Relaxed surfaces of Ta2RhAl3 (P63/mmc)

Miller indices refer to the conventional cell with roughly a = 5.2 Å, c = 8.0 Å. A slab's termination, or an adsorbate's site, needn't be the most stable one. Unless it was free, the lattice is the bulk crystal's, which may come from another functional.

A (0001) slab (12 Al, 4 Rh and 8 Ta atoms), relaxed in r2SCAN with the first 12 atoms held:
24
Lattice="5.1476 0 0 -2.5738 4.458 0 0 0 29.3785" pbc="T T F"
Al 0 1.5 6.268
Al -1.275 3.708 6.268
Al 1.275 3.708 6.268
Ta 2.574 1.486 7.52
Rh 0 0 8.24
Ta 0 2.972 8.755
Al 1.31 0.756 10.177
Al 3.838 0.756 10.177
Al 2.574 2.946 10.177
Ta 0 2.972 11.604
Rh 0 0 12.165
Ta 2.574 1.486 12.725
Al 0 1.514 14.15
Al -1.263 3.701 14.15
Al 1.263 3.701 14.15
Ta 2.574 1.486 15.594
Rh 0 0 16.143
Ta 0 2.972 16.712
Al 1.305 0.754 18.134
Al 3.842 0.754 18.134
Al 2.574 2.951 18.134
Ta 0 2.972 19.511
Rh 0 0 20.152
Ta 2.574 1.486 20.445

A (0001) slab with OH added as an adsorbate (36 Al, 1 H, 1 O, 12 Rh and 24 Ta atoms), relaxed in r2SCAN with the first 36 atoms held:
74
Lattice="0 8.916 0 -7.7215 4.458 0 0 0 29.3785" pbc="T T F"
Al 0 1.5 6.268
Al -6.423 3.708 6.268
Al -3.872 3.708 6.268
Al -1.275 3.708 6.268
Al -2.574 5.958 6.268
Al -6.446 8.166 6.268
Al -3.849 8.166 6.268
Al -1.299 8.166 6.268
Al -5.148 10.416 6.268
Ta -2.574 1.486 7.52
Ta -5.148 5.944 7.52
Ta 0 5.944 7.52
Rh 0 0 8.24
Rh -2.574 4.458 8.24
Rh -5.148 8.916 8.24
Ta -5.148 2.972 8.755
Ta 0 2.972 8.755
Ta -2.574 7.43 8.755
Al -1.31 0.756 10.177
Al -2.574 2.946 10.177
Al -6.412 5.214 10.177
Al -3.884 5.214 10.177
Al -1.264 5.214 10.177
Al -5.148 7.404 10.177
Al 0 7.404 10.177
Al -6.457 9.672 10.177
Al -3.838 9.672 10.177
Ta -5.148 2.972 11.604
Ta 0 2.972 11.604
Ta -2.574 7.43 11.604
Rh 0 0 12.165
Rh -2.574 4.458 12.165
Rh -5.148 8.916 12.165
Ta -2.574 1.486 12.725
Ta -5.148 5.944 12.725
Ta 0 5.944 12.725
Al -0.001 1.515 14.146
Al -6.41 3.7 14.146
Al -3.885 3.701 14.148
Al -2.573 5.973 14.147
Al -6.459 8.159 14.148
Al -3.835 8.159 14.147
Al -1.264 3.702 14.154
Al -1.309 8.16 14.157
Al -5.148 10.429 14.153
Ta -2.575 1.486 15.588
Ta -5.148 5.944 15.601
Ta 0 5.943 15.588
Rh -7.703 4.469 16.144
Rh -2.586 4.466 16.144
Rh -5.147 8.902 16.144
Ta -5.147 2.976 16.717
Ta -7.718 7.429 16.717
Ta -2.58 7.427 16.716
Al -1.305 0.757 18.12
Al -2.577 2.95 18.13
Al -1.269 5.214 18.13
Al -6.455 9.668 18.13
Al -3.84 9.668 18.13
Al -7.718 11.865 18.12
Al -6.422 5.208 18.165
Al -3.875 5.206 18.151
Al -5.15 7.416 18.151
Ta -0.033 2.99 19.506
Ta -2.536 7.452 19.502
Ta -5.149 11.851 19.506
Rh -2.559 4.452 20.134
Rh -5.145 8.931 20.135
Rh -0.042 8.892 20.138
Ta -2.562 1.48 20.445
Ta -7.721 10.415 20.444
Ta -5.157 5.938 20.627
O -5.225 5.895 22.498
H -5.718 5.577 23.253

A (0001) slab (36 Al, 12 Rh and 24 Ta atoms), relaxed in r2SCAN with the first 36 atoms held:
72
Lattice="0 8.916 0 -7.7215 4.458 0 0 0 29.3785" pbc="T T F"
Al 0 1.5 6.268
Al -6.423 3.708 6.268
Al -3.872 3.708 6.268
Al -1.275 3.708 6.268
Al -2.574 5.958 6.268
Al -6.446 8.166 6.268
Al -3.849 8.166 6.268
Al -1.299 8.166 6.268
Al -5.148 10.416 6.268
Ta -2.574 1.486 7.52
Ta -5.148 5.944 7.52
Ta 0 5.944 7.52
Rh 0 0 8.24
Rh -2.574 4.458 8.24
Rh -5.148 8.916 8.24
Ta -5.148 2.972 8.755
Ta 0 2.972 8.755
Ta -2.574 7.43 8.755
Al -1.31 0.756 10.177
Al -2.574 2.946 10.177
Al -6.412 5.214 10.177
Al -3.884 5.214 10.177
Al -1.264 5.214 10.177
Al -5.148 7.404 10.177
Al 0 7.404 10.177
Al -6.457 9.672 10.177
Al -3.838 9.672 10.177
Ta -5.148 2.972 11.604
Ta 0 2.972 11.604
Ta -2.574 7.43 11.604
Rh 0 0 12.165
Rh -2.574 4.458 12.165
Rh -5.148 8.916 12.165
Ta -2.574 1.486 12.725
Ta -5.148 5.944 12.725
Ta 0 5.944 12.725
Al 0 1.514 14.15
Al -6.41 3.701 14.15
Al -3.885 3.701 14.151
Al -1.263 3.701 14.15
Al -2.574 5.972 14.151
Al -6.459 8.159 14.151
Al -3.837 8.159 14.151
Al -1.312 8.159 14.15
Al -5.148 10.43 14.15
Ta -2.575 1.486 15.598
Ta -5.148 5.944 15.599
Ta -0.001 5.944 15.598
Rh 0 0 16.143
Rh -2.574 4.457 16.144
Rh -5.149 8.917 16.144
Ta -0.001 2.973 16.715
Ta -2.575 7.429 16.713
Ta -5.148 11.887 16.715
Al -1.306 0.753 18.136
Al -2.575 2.95 18.142
Al -6.417 5.211 18.137
Al -3.881 5.211 18.137
Al -1.269 5.212 18.14
Al -5.149 7.408 18.137
Al -0.001 7.408 18.136
Al -6.454 9.669 18.142
Al -3.843 9.669 18.14
Ta -0.002 2.972 19.511
Ta -2.574 7.43 19.509
Ta -5.149 11.887 19.511
Rh 0 0 20.147
Rh -2.58 4.462 20.148
Rh -5.147 8.908 20.148
Ta -5.152 5.941 20.453
Ta -0.002 5.953 20.454
Ta -2.567 10.395 20.454
